Relaxed structures: I41/amd WB(112) on Fm-3m HoS(100)

2 cells of WB(112) on 5 of HoS(100), with [1-10] along [01-3]; the film is strained by −0.9% and −2.3% in the plane and +0.9% along its normal. The learned potential PET-MAD placed the film on the substrate, for up to three pairs of terminations. DFT then relaxed up to 6 Å on each side of the interface, with the rest of the substrate held and the rest of the film rigid, and the same atoms of each slab alone.

The interface (48 B, 25 Ho, 25 S and 48 W atoms), relaxed in r2SCAN+rVV10:
146
Lattice="3.8588 7.7177 0 -7.7177 3.8588 0 0 0 40.32" pbc="T T F"
S -1.93 1.932 7.376
S -5.789 5.791 7.376
S -1.93 5.791 7.376
S 1.929 5.791 7.376
S -1.93 9.649 7.376
Ho 0 0.002 7.691
Ho -3.859 3.86 7.691
Ho 0 3.86 7.691
Ho -3.859 7.719 7.691
Ho 0 7.719 7.691
S -0.001 0.001 10.325
Ho -1.929 1.929 10.253
S -3.86 3.86 10.325
S -0.001 3.86 10.325
Ho -5.788 5.788 10.253
Ho -1.929 5.788 10.253
Ho 1.929 5.788 10.253
S -3.86 7.719 10.325
S -0.001 7.719 10.325
Ho -1.929 9.647 10.253
Ho 0 0 13.043
S -1.929 1.929 13.043
Ho -3.859 3.859 13.043
Ho 0 3.859 13.043
S -5.788 5.788 13.043
S -1.929 5.788 13.043
S 1.929 5.788 13.043
Ho -3.859 7.718 13.043
Ho 0 7.718 13.043
S -1.929 9.647 13.043
Ho -1.932 1.929 15.803
S -3.866 3.843 15.833
Ho -5.792 5.769 15.811
Ho -1.93 5.774 15.776
Ho 1.925 5.779 15.772
S -3.874 7.697 15.847
S -0.005 7.713 15.848
S 3.848 7.715 15.831
Ho -1.95 9.633 15.759
S 0.001 3.845 15.855
S -2.003 5.756 18.422
S 1.93 5.799 18.41
S -1.928 9.608 18.383
S -1.881 1.941 18.541
S -5.828 5.714 18.554
Ho -3.955 7.689 18.947
Ho 0.008 7.721 18.992
Ho -0.001 3.933 19.07
Ho -3.827 11.484 19.196
Ho -3.892 3.739 19.296
B -5.682 3.179 21.334
B 1.567 7.915 21.337
B -3.708 7.007 21.394
B -1.991 7.319 21.418
B -0.365 4.113 21.454
W -1.873 2.441 21.593
W -5.263 5.372 21.611
B 0.383 2.552 21.736
W 0.065 6.296 21.684
B 2.351 6.39 21.667
W -3.292 9.19 21.669
B -3.995 3.49 21.929
W 1.936 4.191 21.998
W -2.413 5.138 22
W -0.514 8.973 21.978
W -0.019 0.319 22.054
B -0.799 1.906 23.509
B -4.141 4.797 23.48
B 1.166 5.752 23.542
B -2.216 8.656 23.539
W -5.69 3.189 23.695
W -0.42 4.104 23.711
W -3.775 7.041 23.7
W 1.502 7.968 23.688
W -2.897 2.944 24.09
W -6.265 5.857 24.093
W -0.961 6.812 24.131
W -4.33 9.719 24.128
B -2.524 5.18 24.246
B -0.116 0.375 24.278
B 1.832 4.224 24.257
B -0.595 9.028 24.258
B -4.613 2.615 25.647
B 0.692 3.574 25.649
B -2.692 6.476 25.649
B 2.608 7.441 25.649
W -0.886 1.947 25.814
W -4.255 4.849 25.801
W 1.04 5.806 25.823
W -2.329 8.718 25.822
W -6.746 3.683 26.278
W -1.441 4.646 26.282
W -4.812 7.539 26.284
W 0.489 8.503 26.287
B -3.016 3.021 26.465
B -6.39 5.918 26.466
B -1.086 6.88 26.465
B -4.461 9.776 26.466
B 0.203 1.406 27.812
B -3.171 4.302 27.812
B 2.133 5.265 27.812
B -1.241 8.161 27.812
W -4.741 2.678 27.99
W 0.565 3.642 27.991
W -2.811 6.537 27.99
W 2.494 7.501 27.991
W -1.922 2.463 28.436
W -5.291 5.371 28.437
W 0.008 6.321 28.436
W -3.361 9.23 28.437
B -6.863 3.742 28.604
B -1.562 4.699 28.605
B -4.933 7.601 28.604
B 0.368 8.558 28.605
B -3.657 2.14 29.995
B -1.727 5.999 29.995
B -6.075 6.952 29.997
B -4.146 10.811 29.997
W 0.07 1.464 30.152
W -3.298 4.374 30.151
W 2 5.323 30.152
W -1.368 8.233 30.151
W -5.767 3.21 30.542
W -0.479 4.139 30.541
W -3.838 7.069 30.542
W 1.45 7.998 30.541
B -2.049 2.52 30.722
B -5.413 5.438 30.722
B -0.12 6.379 30.722
B -3.483 9.297 30.722
W -3.756 2.214 32.255
W 1.522 3.125 32.257
W -1.827 6.073 32.255
W 3.451 6.984 32.257
W -0.98 1.99 32.57
W -4.349 4.901 32.569
W 0.95 5.849 32.57
W -2.419 8.76 32.569
B -2.228 3.896 32.675
B -6.623 4.753 32.672
B -0.299 7.754 32.675
B -4.694 8.612 32.672
B -5.827 3.241 32.9
B -0.54 4.169 32.899
B -3.897 7.1 32.9
B 1.389 8.028 32.899

The strained slab of I41/amd WB(112) alone (48 B and 48 W atoms), relaxed in r2SCAN+rVV10:
96
Lattice="3.8588 7.7177 0 -7.7177 3.8588 0 0 0 25.6" pbc="T T F"
B -5.687 3.112 6.995
B -0.388 4.064 6.995
B -3.757 6.971 6.995
B 1.542 7.923 6.995
B 0.397 2.518 7.175
B -3.979 3.413 7.175
B 2.326 6.377 7.175
B -2.05 7.272 7.175
W -1.885 2.41 7.349
W -5.263 5.303 7.349
W 0.044 6.269 7.349
W -3.334 9.162 7.349
W -0.035 0.294 7.646
W 1.894 4.153 7.646
W -2.46 5.092 7.646
W -0.53 8.951 7.646
B -0.801 1.854 9.182
B -4.167 4.769 9.182
B 1.129 5.713 9.182
B -2.237 8.628 9.182
W -5.73 3.149 9.382
W -0.443 4.077 9.382
W -3.801 7.008 9.382
W 1.486 7.936 9.382
W -2.908 2.908 9.748
W -6.274 5.822 9.749
W -0.978 6.767 9.748
W -4.345 9.681 9.749
B -0.128 0.334 9.922
B 1.802 4.193 9.922
B -2.547 5.142 9.922
B -0.618 9.001 9.922
B -4.645 2.583 11.306
B 0.661 3.547 11.307
B -2.715 6.442 11.306
B 2.59 7.406 11.307
W -0.908 1.916 11.476
W -4.281 4.818 11.475
W 1.021 5.774 11.476
W -2.352 8.677 11.475
W -6.773 3.647 11.951
W -1.467 4.612 11.951
W -4.844 7.506 11.951
W 0.463 8.471 11.951
B -3.047 2.99 12.127
B -6.422 5.886 12.128
B -1.118 6.849 12.127
B -4.493 9.745 12.128
B 0.172 1.375 13.474
B -3.202 4.271 13.474
B 2.101 5.234 13.474
B -1.273 8.13 13.474
W -4.772 2.647 13.652
W 0.533 3.611 13.653
W -2.843 6.505 13.652
W 2.463 7.47 13.653
W -1.953 2.432 14.098
W -5.322 5.34 14.099
W -0.024 6.29 14.098
W -3.393 9.198 14.099
B -6.894 3.711 14.266
B -1.593 4.668 14.267
B -4.965 7.569 14.266
B 0.336 8.527 14.267
B -3.688 2.109 15.657
B -1.759 5.968 15.657
B -6.107 6.921 15.659
B -4.177 10.78 15.659
W 0.039 1.433 15.814
W -3.329 4.343 15.813
W 1.968 5.292 15.814
W -1.4 8.202 15.813
W -5.799 3.179 16.204
W -0.511 4.108 16.203
W -3.869 7.038 16.204
W 1.419 7.966 16.203
B -2.081 2.489 16.384
B -5.444 5.407 16.384
B -0.151 6.347 16.384
B -3.515 9.266 16.384
W -3.788 2.183 17.917
W 1.49 3.094 17.919
W -1.858 6.042 17.917
W 3.42 6.953 17.919
W -1.011 1.959 18.232
W -4.38 4.87 18.231
W 0.918 5.818 18.232
W -2.451 8.728 18.231
B -2.26 3.864 18.337
B -6.655 4.722 18.334
B -0.331 7.723 18.337
B -4.725 8.581 18.334
B -5.858 3.21 18.562
B -0.572 4.138 18.561
B -3.929 7.069 18.562
B 1.358 7.997 18.561
